Relaxed surfaces of LaFCs2Sb4O12 (R-3)

Miller indices refer to the conventional cell with roughly a = 5.3 Å, c = 41.4 Å. A slab's termination, or an adsorbate's site, needn't be the most stable one. Unless it was free, the lattice is the bulk crystal's, which may come from another functional.

A (0001) slab (4 Cs, 2 F, 2 La, 24 O and 8 Sb atoms), relaxed in r2SCAN+rVV10 with the first 22 atoms held:
40
Lattice="5.2618 0 0 0 9.1137 0 0 0 30.7728" pbc="T T F"
Sb 0 0 12.728
Sb 0 3.038 12.745
Sb 2.631 4.557 12.728
Sb 2.631 7.595 12.745
O 0.656 1.516 13.915
O 3.616 3.231 13.915
O 0.99 4.367 13.915
O 3.286 6.073 13.915
O 0.985 7.788 13.915
O 3.621 8.924 13.915
La 2.631 1.519 15.386
La 0 6.076 15.386
O 4.606 1.522 16.858
O 1.641 3.228 16.858
O 4.277 4.364 16.858
O 1.975 6.079 16.858
O 4.271 7.785 16.858
O 1.646 8.92 16.858
Sb 0 0 18.028
Sb 0 3.038 18.045
Sb 2.631 4.557 18.028
Sb 2.631 7.595 18.045
F 0.103 8.96 8.649
Cs 2.759 1.03 9.294
Cs 0.08 6.393 9.44
O 4.589 1.522 11.712
O 1.642 3.228 11.691
O 4.284 4.381 11.7
O 1.987 6.083 11.683
O 4.265 7.787 11.698
O 1.642 8.905 11.695
O 0.673 1.516 19.061
O 3.62 3.247 19.078
O 0.997 4.365 19.075
O 3.275 6.069 19.09
O 0.978 7.771 19.073
O 3.62 8.923 19.082
Cs 5.181 5.759 21.333
Cs 2.503 2.008 21.479
F 5.159 3.191 22.123

A (3 -2 -1 11) slab (14 Cs, 7 F, 7 La, 84 O and 28 Sb atoms), relaxed in r2SCAN+rVV10 with the first 55 atoms held:
140
Lattice="13.9214 0 0 -4.9719 15.7174 0 0 0 28.2042" pbc="T T F"
Sb 1.989 11.668 11.983
O 7.082 0.397 12.128
O 3.601 12.899 12.132
O 0.494 10.435 12.229
O 6.464 12.815 12.325
O 3.361 10.35 12.423
Sb 11.933 1.496 12.535
Sb 4.972 11.453 12.515
La -0.994 14.333 12.525
O -0.378 2.6 12.626
O 10.441 0.135 12.725
O 2.489 2.514 12.821
O 13.303 0.05 12.918
O 9.823 12.553 12.922
Sb 0.994 1.281 13.067
O 6.089 10.006 13.207
Cs 8.949 4.756 13.338
F 5.966 6.129 13.313
Cs 2.983 7.501 13.289
O 5.844 2.252 13.42
Sb -2.983 10.976 13.56
O -1.371 12.207 13.709
O -2.862 15.422 13.705
O 9.444 9.743 13.806
O 1.492 12.122 13.902
O -1.611 9.658 14.001
Sb 6.961 0.804 14.112
Sb 0 10.761 14.092
La 7.955 13.641 14.102
O 8.572 1.908 14.204
O 0.497 15.16 14.302
O 11.438 1.822 14.398
O 4.851 11.861 14.499
O 3.36 15.076 14.495
Sb 9.944 0.589 14.644
O 1.117 9.314 14.784
Cs 3.978 4.064 14.915
F 0.994 5.437 14.891
Cs -1.989 6.809 14.866
O 0.872 1.56 14.997
Sb 5.966 10.284 15.137
O 7.579 11.515 15.287
O 6.088 14.73 15.283
O 4.472 9.051 15.384
O -3.48 11.43 15.479
O 7.338 8.966 15.578
Sb 1.989 0.112 15.689
Sb 8.949 10.069 15.669
La 2.983 12.949 15.679
O 3.6 1.216 15.781
O -4.475 14.468 15.88
O 6.467 1.13 15.975
O -0.121 11.169 16.076
O -1.612 14.384 16.072
Sb 0 15.614 16.222
O 7.133 4.095 8.266
O -3.135 14.909 8.311
O -0.546 12.257 8.531
O 12.564 2.473 8.601
O -3.352 12.044 9.019
Sb -2.062 13.529 8.992
Cs 3.596 9.336 9.124
O 2.479 14.102 9.097
La 0.288 0.75 9.272
O 9.834 3.889 9.3
Sb 8.045 2.965 9.369
O 9.445 1.395 9.511
O 1.996 2.483 9.491
Sb 0.929 13.168 9.502
O -0.475 14.565 9.547
O 5.777 13.845 9.622
O 6.756 1.455 9.681
Sb 11.087 2.475 9.763
O 1.85 11.455 10
Cs 5.434 5.82 10.331
Cs -1.165 8.808 10.361
Sb 6.893 12.598 10.443
F 2.839 7.127 10.502
O 8.236 11.148 10.513
O 8.571 13.684 10.524
O 12.081 0.907 10.621
O 5.502 11.155 10.627
La 3.945 15.016 10.693
O 4.592 3.248 10.939
Sb 9.888 12.199 10.887
O -2.5 13.475 10.917
Sb 3.041 2.076 10.991
O 7.488 3.368 11.228
O 1.582 0.649 11.272
O 4.414 0.766 11.4
Sb 6.07 1.979 11.454
O 0.87 13.257 11.476
O 11.005 3.001 11.65
O -3.015 10.664 11.591
Cs 8.008 8.296 11.877
Cs 0.281 5.315 12.037
F -2.095 6.82 12.015
F 9.171 5.014 16.034
Cs 6.727 6.263 16.335
O 9.888 8.584 16.547
O 9.921 0.865 16.609
O 1.105 14.006 16.704
Cs -0.307 3.66 16.774
Sb 0.871 9.569 16.765
O 2.539 10.781 16.763
O 5.38 10.893 16.931
O -0.572 8.219 17.057
Sb 3.895 9.478 17.21
O 2.341 8.304 17.307
O 4.513 13.784 17.275
Sb 6.024 15.097 17.321
F 5.427 4.045 17.434
La -1.944 12.318 17.548
O 1.474 0.394 17.573
O 8.775 10.661 17.57
O 12.642 0.419 17.702
Cs 8.109 2.941 17.725
O 7.34 13.598 17.674
Sb 9.017 14.701 17.766
O 5.113 0.081 18.197
Sb 9.772 9.108 18.443
O 0.207 10.169 18.519
O 2.476 12.715 18.586
O -3.802 13.426 18.572
F 1.573 4.332 18.658
O 4.904 9.078 18.737
O -2.534 10.23 18.712
Sb 1.065 14.108 18.69
Cs 3.551 2.536 18.904
O 11.038 7.721 18.913
Sb -1.128 8.714 18.897
La 6.66 10.852 18.93
O -0.467 13.159 19.129
Sb 4.05 13.743 19.195
O 5.337 15.218 19.189
O 8.281 9.099 19.585
O 2.53 14.974 19.708
Cs 2.194 6.654 19.868
O 5.102 12.351 19.892
O -0.334 7.883 20.307

A (3-1-27) slab (14 Cs, 7 F, 7 La, 84 O and 28 Sb atoms), relaxed in r2SCAN+rVV10 with the first 57 atoms held:
140
Lattice="13.9214 0 0 -6.9607 14.9434 0 0 0 28.9201" pbc="T T F"
O 3.609 9.596 12.343
O -0.869 2.338 12.436
Sb 1.989 10.685 12.41
O 5.596 0.086 12.615
Sb 3.978 1.309 12.644
O 6.46 9.654 12.552
Cs -0.994 7.36 12.742
O 8.449 0.144 12.821
O 0.501 12.021 12.781
La -5.966 13.554 12.801
Cs 9.944 4.804 12.86
O 2.489 2.51 13.05
Sb 4.972 10.855 12.959
O 3.353 12.078 12.987
Sb 6.961 1.479 13.192
O -4.103 9.826 13.167
O 5.34 2.568 13.26
O 11.809 0.316 13.439
F 1.989 6.314 13.631
O 6.09 12.311 13.822
O -1.363 10.059 14.002
O 8.081 2.802 14.095
Sb -2.983 11.148 14.069
O 1.488 10.118 14.211
O 0.624 0.549 14.274
Sb 12.927 1.772 14.303
Cs 7.955 7.824 14.401
O -4.471 12.484 14.44
O 3.477 0.607 14.48
Cs 4.972 5.267 14.519
La 2.983 14.017 14.46
Sb 0 11.318 14.618
O -1.619 12.541 14.646
O 11.439 2.973 14.709
O 4.846 10.289 14.825
Sb 1.989 1.943 14.851
O 0.368 3.032 14.918
O 6.837 0.779 15.098
F -2.983 6.777 15.29
O 1.118 12.775 15.481
O 7.587 10.522 15.661
Sb 5.966 11.611 15.728
O 3.109 3.265 15.754
O 9.574 1.013 15.933
O -3.484 10.581 15.87
Sb 7.955 2.235 15.961
O 12.426 1.07 16.139
Cs 2.983 8.287 16.06
O 4.478 12.947 16.099
La -1.989 14.48 16.119
Cs 0 5.73 16.178
Sb -4.972 11.782 16.276
O 7.331 13.004 16.305
O 6.467 3.436 16.368
Sb 10.938 2.406 16.51
O -0.126 10.752 16.484
O 9.318 3.495 16.577
O -2.667 9.006 7.652
O 2.694 10.34 8.357
O 5.829 13.652 8.511
O -0.052 8.873 8.836
Sb -1.819 9.845 9.031
Cs 10.22 6.702 9.063
O 1.47 1.28 9.159
O 6.048 10.188 9.236
La 4.343 11.943 9.289
O -0.416 11.32 9.399
O -2.453 14.305 9.41
Sb 6.92 14.885 9.405
Sb 1.212 10.19 9.497
O -3.115 11.246 9.622
O 12.629 1.441 9.682
O -5.414 13.771 9.75
Sb 2.952 0.212 9.956
O 0.85 14.448 10.003
Cs 5.873 3.933 10.082
O 8.644 9.164 10.561
O 2.187 11.563 10.609
O 3.866 1.825 10.71
Cs 0.575 4.08 10.835
O -2.407 9.063 10.763
Sb 7.064 10.296 10.806
F -1.984 5.451 10.873
La -1.02 13.182 10.911
O 3.656 14.495 10.899
Sb 8.928 0.615 11.003
O 10.264 2.052 11.285
O 1.102 9.331 11.273
Sb -3.83 10.39 11.26
O 5.591 11.707 11.275
O 6.469 14.621 11.304
O 7.528 2.013 11.366
Cs 3.399 6.935 11.426
O 8.422 11.576 11.368
Sb 11.925 0.983 11.497
F 5.991 5.905 11.885
O -4.08 14.744 11.888
O -2.769 11.826 12.189
F 6.381 7.143 16.567
O 1.775 1.258 16.71
O -3.874 13.304 16.998
Sb 1.001 12.093 17.436
O 4.505 1.522 17.513
Cs 9.359 6.183 17.51
O 5.404 11.077 17.544
O 7.334 1.383 17.638
O 11.846 3.75 17.627
O 2.663 11.026 17.632
O -0.49 13.414 17.593
Sb 2.83 2.691 17.665
Sb 4.004 12.459 17.921
F 1.127 7.515 18.02
O 2.32 13.527 18.002
Sb 5.858 2.79 18.113
O 1.407 4.007 18.146
La 6.99 14.843 18.057
O -4.882 11.317 18.201
O 10.734 1.538 18.306
O 4.276 3.911 18.365
Cs -1.709 9.017 18.366
Cs 7.14 8.981 18.797
Sb -3.941 12.896 18.947
O 5.114 13.587 18.911
O -2.529 14.29 19.079
F 9.698 8.236 19.173
O 2.105 1.817 19.28
O 0.305 11.686 19.255
Sb 11.717 2.92 19.417
O -0.589 1.77 19.524
Sb -0.953 13.183 19.501
O -5.473 13.772 19.516
La 8.588 1.178 19.651
O 6.877 2.911 19.676
O -2.463 11.873 19.795
Sb 0.824 3.238 19.888
Cs 2.763 6.386 19.915
O -0.928 4.223 20.073
O 0.125 14.429 20.391
O 10.242 2.751 20.561
O 1.697 4.042 21.268

A (11-26) slab (10 Cs, 5 F, 5 La, 60 O and 20 Sb atoms), relaxed in r2SCAN+rVV10 with the first 44 atoms held:
100
Lattice="9.1137 0 0 3.0379 15.3245 0 0 0 30.6584" pbc="T T F"
O 7.598 9.705 12.748
F 1.519 0.436 12.858
La 3.038 8.098 12.858
O 7.592 6.491 12.969
O 5.883 4.067 13.14
O 9.301 4.07 13.132
Cs 7.595 1.607 13.286
O 1.329 6.376 13.283
O 4.75 6.378 13.278
O 3.043 3.956 13.445
Sb 6.076 10.579 13.765
Sb 9.114 10.594 13.771
Sb 1.519 4.698 14.416
Sb 4.557 4.713 14.422
O 7.59 11.337 14.742
O 5.882 8.914 14.909
O 9.304 8.916 14.904
Cs 3.038 13.686 14.901
O 4.749 11.225 15.048
O 10.445 11.222 15.056
O 3.041 8.801 15.219
La 7.595 7.194 15.329
F 9.114 14.857 15.329
O 3.035 5.587 15.44
O 1.326 3.164 15.611
O 4.744 3.167 15.603
O 9.307 5.474 15.749
Cs 3.038 0.703 15.757
O 5.886 5.473 15.754
O 7.6 3.052 15.916
Sb 4.557 9.691 16.242
Sb 10.633 9.675 16.236
Sb 6.076 3.795 16.887
Sb 9.114 3.81 16.893
O 3.033 10.433 17.213
O 4.747 8.013 17.375
O 10.439 8.011 17.38
Cs 7.595 12.782 17.372
O 5.888 10.319 17.526
O 9.306 10.322 17.519
O 7.598 7.898 17.69
La 3.038 6.291 17.8
F 4.557 13.953 17.8
O 7.592 4.684 17.911
Cs 7.557 4.957 7.927
O 3.032 6.23 8.379
O 5.894 7.398 8.37
O 9.272 7.374 8.368
Sb 1.486 6.759 9.516
Sb 4.577 6.764 9.521
O 5.879 10.567 9.941
O 9.302 10.553 9.937
La 7.584 8.928 10.057
O 1.196 5.071 10.443
O 4.87 5.071 10.434
O 3.036 10.064 10.419
O 3.03 7.447 10.558
O 7.598 4.995 10.9
O 5.784 7.415 11.037
O 9.403 7.424 11.035
Cs 2.872 2.225 11.107
Sb 4.56 11.099 11.155
Sb 10.619 11.091 11.15
O 3.028 12.361 11.446
F 5.4 1.188 11.517
Sb 6.064 5.639 11.951
Sb 9.118 5.661 11.957
O 5.712 12.044 12.461
O 9.47 12.051 12.453
O 4.696 9.74 12.572
O 10.494 9.749 12.58
Cs 7.579 14.352 12.831
Cs 7.61 0.037 17.828
O 1.38 4.649 18.086
O 4.695 4.64 18.078
O 5.72 2.338 18.206
O 9.477 2.345 18.197
Sb 6.071 8.728 18.701
Sb 9.126 8.75 18.708
F 9.789 13.201 19.141
O 3.048 2.028 19.212
Sb 1.516 3.29 19.503
Sb 4.571 3.298 19.508
O 5.786 6.965 19.623
O 9.405 6.974 19.621
Cs 3.204 12.164 19.552
O 7.592 9.394 19.759
O 3.046 6.942 20.101
O 3.04 4.325 20.24
O 4.88 9.318 20.216
O 10.319 9.318 20.225
La 7.606 5.46 20.601
O 5.888 3.835 20.721
O 9.311 3.822 20.718
Sb 4.59 7.63 21.143
Sb 10.612 7.625 21.137
O 5.918 7.015 22.29
O 9.295 6.991 22.288
O 3.043 8.159 22.279
Cs 7.633 9.431 22.732

A (3-2-18) slab (14 Cs, 7 F, 7 La, 84 O and 28 Sb atoms), relaxed in r2SCAN+rVV10 with the first 58 atoms held:
140
Lattice="13.9214 0 0 3.9775 15.1079 0 0 0 28.4856" pbc="T T F"
O 4.849 1.091 12.092
Sb 13.921 0.089 12.341
O 11.316 8.517 12.287
Sb 12.927 9.624 12.311
Cs 7.955 3.573 12.434
O 16.287 13.957 12.361
O 8.449 8.582 12.489
F 4.972 4.936 12.602
O 14.419 10.959 12.643
La 6.961 12.49 12.602
O 13.424 14.021 12.561
O 1.495 1.29 12.715
Cs 1.989 6.298 12.77
O 11.556 11.022 12.843
Sb 10.938 0.248 12.893
O 12.549 1.355 12.917
Sb 9.944 9.783 12.863
O 5.094 8.781 13.112
O 10.065 14.22 13.182
O 9.821 1.615 13.732
O 8.828 11.284 13.662
O 16.288 9.041 13.928
Sb 4.972 0.613 13.982
Sb 3.978 10.148 13.952
O 7.337 14.481 14.002
Cs 12.927 4.097 14.075
O 13.421 9.105 14.13
F 9.944 5.46 14.243
La 11.933 13.014 14.243
O 4.474 14.545 14.202
O 5.47 11.482 14.283
O 6.467 1.814 14.356
Cs 6.961 6.822 14.411
Sb 1.989 0.771 14.534
Sb 14.916 10.307 14.504
O 16.528 11.546 14.484
O 3.6 1.878 14.558
O 10.066 9.304 14.753
O 15.037 14.743 14.823
O 13.8 11.808 15.303
O 0.872 2.138 15.373
Sb 9.944 1.136 15.622
O 7.338 9.565 15.569
Sb 8.949 10.671 15.593
O 12.309 15.005 15.643
Cs 3.978 4.621 15.716
O 4.472 9.629 15.771
O 9.446 15.069 15.843
F 14.916 5.983 15.884
O 10.441 12.006 15.924
La 16.905 13.537 15.884
O 11.438 2.337 15.996
Cs 11.933 7.346 16.051
Sb 5.966 10.83 16.145
O 7.579 12.07 16.124
Sb 6.961 1.295 16.174
O 8.572 2.402 16.199
O 15.038 9.828 16.394
O 3.787 7.431 7.855
O 12.267 9.092 8.305
O 9.09 12.392 8.341
O 14.993 7.588 8.841
O 6.485 14.997 8.869
Sb 2.867 8.488 9.022
O 8.896 9.015 9.167
La 10.622 10.753 9.151
O 3.455 13.079 9.229
Sb 8.004 13.679 9.167
O 15.402 10.043 9.316
O 5.29 0.063 9.367
Sb 13.751 8.958 9.444
O 4.167 9.953 9.474
Cs 12.031 2.711 9.625
O 6.417 12.576 9.575
Cs 5.373 5.511 9.709
Sb 5.011 13.964 9.716
O 14.043 13.272 9.769
F 9.651 4.019 10.254
O 0.141 0.515 10.396
O 12.779 10.421 10.481
O 6.319 8.047 10.556
Cs 2.566 2.844 10.674
Sb 7.873 9.211 10.72
La 15.875 12.039 10.702
O 11.27 13.366 10.677
Sb 12.952 14.454 10.724
O 3.416 7.905 10.837
O 10.404 0.702 11.045
O 7.628 0.774 10.975
O 8.446 13.5 11.08
Sb 4.838 9.268 11.189
O 9.342 10.602 11.155
Sb 9.951 14.815 11.207
O 13.836 8.214 11.269
O 6.496 10.476 11.266
F 13.925 4.28 11.392
Cs 11.16 5.861 11.438
O 5.095 13.665 11.671
O 3.771 10.747 12.046
O 2.196 0.173 16.44
O 4.849 12.362 16.815
Cs 8.727 5.058 17.047
F 5.963 6.639 17.093
O 13.392 0.443 17.22
O 6.052 2.705 17.217
O 10.546 0.317 17.33
Sb 1.128 1.651 17.297
Sb 13.915 11.212 17.278
O 9.484 10.217 17.441
O 15.419 12.527 17.406
O 12.26 10.145 17.511
O 2.55 3.014 17.649
Sb 12.015 1.708 17.766
Cs 3.401 8.075 17.812
Sb 10.913 11.573 17.762
O 12.595 12.661 17.808
La 7.991 13.988 17.784
O 13.569 2.872 17.93
O 7.109 0.498 18.005
O 5.825 10.404 18.09
F 10.236 6.9 18.232
O 9.822 12.755 18.717
Cs 14.514 5.408 18.776
Sb 4.933 12.063 18.769
Cs 7.856 8.208 18.861
O 17.449 13.451 18.911
O 1.799 0.966 19.012
Sb 6.137 1.961 19.041
O 14.598 10.856 19.118
O 4.485 0.876 19.169
La 9.266 0.167 19.334
O 10.992 1.904 19.318
Sb 15.861 12.348 19.319
O 6.489 12.948 19.257
Sb 3.099 2.431 19.464
O 4.895 3.331 19.645
O 3.459 11.03 19.616
O 14.775 13.635 20.145
O 7.621 1.827 20.181
O 2.179 3.488 20.631

A (10-14) slab (6 Cs, 3 F, 3 La, 36 O and 12 Sb atoms), relaxed in r2SCAN+rVV10 with the first 26 atoms held:
60
Lattice="5.2618 0 0 0 15.6227 0 0 0 30.3123" pbc="T T F"
Sb 2.631 13.937 12.723
Cs 0 1.937 12.842
O 4.271 12.769 13.009
O 3.621 9.615 13.105
Cs 2.631 4.825 13.272
Sb 0 8.448 13.391
O 3.288 15.479 13.726
O 1.648 7.573 13.969
O 0.985 10.057 14.151
O 1.975 13.433 14.581
Sb 2.631 9.054 14.784
O 4.271 8.016 15.019
F 0 4.267 15.156
La 0 12.078 15.156
O 0.991 0.518 15.294
Sb 2.631 15.103 15.528
O 3.286 10.724 15.731
O 4.277 14.1 16.161
O 3.613 0.961 16.343
O 1.973 8.678 16.586
Sb 0 0.086 16.921
Cs 2.631 3.709 17.04
O 1.641 14.541 17.207
O 0.99 11.388 17.303
Cs 0 6.597 17.47
Sb 2.631 10.22 17.589
O 2.507 6.072 7.593
Cs 1.212 3.712 9.019
Sb 2.977 7.017 9.077
O 1.572 8.483 9.235
O 4.684 6.115 9.527
O 4.057 8.556 9.828
O 4.712 11.721 10.288
Sb 0.375 7.512 10.508
O 1.975 6.361 10.652
La 2.774 10.274 10.87
O 3.658 14.321 11.076
F 2.364 2.824 11.381
Sb 5.222 13.169 11.362
O 0.819 9.102 11.675
O 1.7 12.295 11.944
O 0.995 14.732 11.942
O 4.771 6.975 12.217
O 0.491 1.559 18.095
O 4.267 9.425 18.371
O 3.561 11.862 18.369
O 4.443 15.055 18.637
F 2.898 5.71 18.931
Sb 0.04 10.988 18.95
O 1.604 9.836 19.236
La 2.488 13.882 19.443
O 3.287 2.173 19.66
Sb 4.887 1.022 19.804
O 0.55 12.436 20.024
O 1.205 15.601 20.485
O 0.577 2.419 20.785
O 3.689 0.051 21.077
Sb 2.285 1.517 21.235
Cs 4.049 4.822 21.293
O 2.755 2.462 22.719

A (2-1-16) slab (10 Cs, 5 F, 5 La, 60 O and 20 Sb atoms), relaxed in r2SCAN+rVV10 with the first 38 atoms held:
100
Lattice="9.1137 0 0 3.0379 15.3245 0 0 0 29.1345" pbc="T T F"
O 4.744 13.326 12.432
O 10.44 13.329 12.44
Cs 4.557 8.298 12.524
O 7.6 13.441 12.745
Sb 6.076 14.635 13.009
Sb 9.114 14.65 13.003
O 2.845 3.754 13.137
O 6.266 3.752 13.132
O 4.554 0.65 13.217
O 9.117 3.867 13.446
O 1.712 0.763 13.527
O 7.405 0.765 13.532
Sb 1.519 5.207 13.655
Sb 7.595 5.191 13.66
O 9.109 6.4 13.918
Cs 3.038 11.543 14.139
O 2.85 6.515 14.231
O 6.268 6.512 14.223
La 4.557 2.71 14.567
F 6.076 10.372 14.567
O 5.883 14.233 14.911
O 9.301 14.23 14.903
Cs 9.114 9.201 14.995
O 3.043 14.344 15.216
Sb 1.519 0.229 15.474
Sb 7.595 0.213 15.48
O 1.709 4.655 15.603
O 7.401 4.657 15.608
O 9.111 1.553 15.688
O 4.56 4.77 15.917
O 2.848 1.668 16.003
O 6.269 1.666 15.997
Sb 3.038 6.094 16.131
Sb 6.076 6.11 16.125
O 4.552 7.304 16.389
Cs 7.595 12.447 16.61
O 1.711 7.415 16.694
O 7.407 7.418 16.702
O 9.071 3.935 8.144
O 2.836 1.765 8.228
O 6.251 1.629 8.298
Cs 3.068 10.239 8.638
Sb 7.54 2.841 8.883
Sb 1.494 2.871 8.883
O 5.661 13.964 8.904
O 9.086 1.629 9.133
O 2.517 4.533 9.241
O 6.494 4.49 9.211
La 4.421 0.39 9.32
O 9.375 13.42 9.286
Cs 9.196 6.704 9.627
O 2.988 12.597 10.091
F 10.267 9.315 10.3
F 5.371 11.684 10.405
Sb 4.69 13.6 10.467
Sb 10.679 13.89 10.53
O 3.165 14.978 10.805
O 1.7 2.775 10.853
O 7.442 2.838 10.859
O 4.55 2.953 10.917
Cs 8.129 11.12 10.897
Sb 3.035 4.24 11.148
Sb 6.065 4.255 11.147
O 5.947 15.164 11.136
O 6.368 0.018 11.151
O 4.545 5.51 11.268
O 1.746 5.618 11.748
O 7.355 5.634 11.745
La 9.109 1.711 12.136
La 9.119 3.709 16.998
O 4.796 15.111 17.389
O 10.406 15.126 17.387
O 7.606 15.234 17.867
Sb 3.049 1.165 17.988
Sb 6.079 1.18 17.986
O 2.746 5.402 17.983
O 6.205 5.581 17.998
O 4.564 2.467 18.217
Cs 4.023 9.625 18.238
O 1.672 2.582 18.276
O 7.414 2.645 18.282
O 8.986 5.767 18.329
Sb 1.473 6.854 18.604
Sb 7.462 7.145 18.667
F 6.78 9.06 18.73
F 10.999 11.429 18.835
O 9.164 8.147 19.043
Cs 2.956 14.04 19.508
La 4.693 5.03 19.815
O 2.776 7.325 19.849
O 2.62 0.93 19.924
O 6.597 0.887 19.893
O 9.141 3.791 20.001
O 6.491 6.781 20.231
Sb 7.62 2.549 20.252
Sb 1.573 2.579 20.251
Cs 9.084 10.505 20.497
O 2.862 3.791 20.837
O 6.278 3.655 20.907
O 9.157 1.485 20.99

A (3 -1 -2 10) slab (14 Cs, 7 F, 7 La, 84 O and 28 Sb atoms), relaxed in r2SCAN+rVV10 with the first 58 atoms held:
140
Lattice="13.9214 0 0 1.9888 15.4956 0 0 0 28.7267" pbc="T T F"
O 8.081 2.391 12.227
O 4.846 9.914 12.152
Cs 4.972 4.888 12.385
Sb 12.927 1.39 12.544
O 15.039 12.455 12.538
O 0.624 0.171 12.647
O 3.477 0.25 12.845
O 11.439 2.627 12.819
Sb 5.966 11.325 12.908
O 0.368 2.708 13.021
F 10.938 6.472 12.989
O 7.587 10.235 12.957
La 11.933 14.219 12.989
Sb 1.989 1.618 13.071
O 4.478 12.693 13.134
O 10.438 10.316 13.159
O 7.331 12.772 13.332
O 6.837 0.488 13.441
Sb 8.949 11.553 13.435
Cs 2.983 8.055 13.594
O 3.109 3.029 13.827
O 13.796 10.552 13.752
Cs 13.921 5.526 13.985
Sb 7.955 2.028 14.144
O 10.067 13.093 14.138
O 9.574 0.809 14.246
O 12.426 0.888 14.445
O 6.467 3.265 14.419
Sb 14.916 11.963 14.507
O 9.318 3.346 14.621
F 5.966 7.11 14.589
O 2.615 10.873 14.557
La 6.961 14.857 14.589
Sb 10.938 2.256 14.671
O 13.428 13.331 14.733
O 5.466 10.954 14.759
O 2.359 13.41 14.932
O 1.865 1.126 15.04
Sb 3.978 12.191 15.034
Cs 11.933 8.693 15.194
O 12.058 3.667 15.426
O 8.824 11.19 15.351
Cs 8.949 6.164 15.584
Sb 2.983 2.666 15.743
O 5.095 13.732 15.737
O 4.602 1.447 15.846
O 7.454 1.526 16.045
O 1.495 3.904 16.019
Sb 9.944 12.601 16.107
La 0 0 16.189
O 4.346 3.984 16.221
F 0.994 7.748 16.189
O 11.564 11.511 16.157
Sb 5.966 2.894 16.27
O 8.456 13.969 16.333
O 14.415 11.592 16.359
O 11.308 14.048 16.531
Sb 12.927 12.829 16.634
O 1.395 9.057 8.418
Cs 12.464 8.317 8.548
Cs 2.962 6.592 8.683
O 6.426 10.848 8.745
O 9.819 13.778 8.719
O 10.424 0.884 9.032
F 12.538 5.701 9.365
Sb 10.884 15.119 9.482
O 7.628 1.13 9.561
La 8.206 12.151 9.57
O 15.425 14.539 9.593
O 3.883 8.995 9.658
Sb 2.176 10.068 9.751
O 10.053 10.402 9.768
O 3.585 11.476 9.978
O 14.711 11.48 10.036
O 12.467 14.069 10.037
Sb 13.875 15.468 10.016
Cs 0.635 4.015 10.068
O 4.841 14.796 10.133
Sb 5.284 10.252 10.168
F 6.496 8.705 10.367
O 12.797 1.671 10.575
Cs 10.477 4.575 10.927
Sb 3.954 0.547 10.986
O 6.248 11.824 11.04
O 7.614 14.971 11.024
O 5.302 2.007 11.107
La 3.017 13.578 11.117
O 2.549 1.963 11.205
O 12.574 9.633 11.221
Sb 10.999 10.789 11.343
Sb 6.961 0.947 11.425
F 2.491 5.847 11.372
O 10.43 15.104 11.406
O 1.549 9.539 11.541
O 9.513 12.172 11.63
Sb 14.026 10.896 11.797
O 12.361 12.094 11.808
O 13.799 15.321 11.992
Cs 8.072 7.539 12.397
O 10.721 1.793 16.607
Cs 7.169 9.395 16.832
O 3.949 11.823 17.004
Cs 3.366 6.596 17.067
O 6.882 4.355 17.224
F 9.858 8.218 17.155
O 14.026 14.429 17.187
O 13.447 2.122 17.377
Sb 11.777 3.317 17.386
O 2.347 1.99 17.504
O 10.36 4.69 17.709
Sb 0.881 3.438 17.825
Sb 5.018 13.303 17.756
O 3.49 14.599 17.771
O 13.236 4.598 17.944
La 8.95 0.568 18.05
O 9.399 12.273 17.974
O 6.653 12.242 18.1
O 5.781 2.23 18.155
Sb 8.019 13.674 18.207
O 6.329 14.775 18.168
Cs 1.812 10.528 18.614
O 13.133 12.53 18.599
O 11.085 2.666 19.113
Sb 6.763 3.743 19.09
Cs 11.629 7.325 19.083
O 9.092 14.945 19.058
O 13.387 0.14 19.178
Sb 13.965 14.238 19.166
O 8.383 2.624 19.329
O 1.991 3.85 19.276
La 3.657 2.005 19.486
Sb 9.787 4.133 19.534
O 8.024 5.123 19.606
O 4.305 13.083 19.615
O 12.421 15.156 19.615
Sb 3.042 14.586 19.691
O 15.455 13.298 20.108
O 5.265 3.732 20.221
O 2.121 0.451 20.418
O 10.651 5.135 20.787
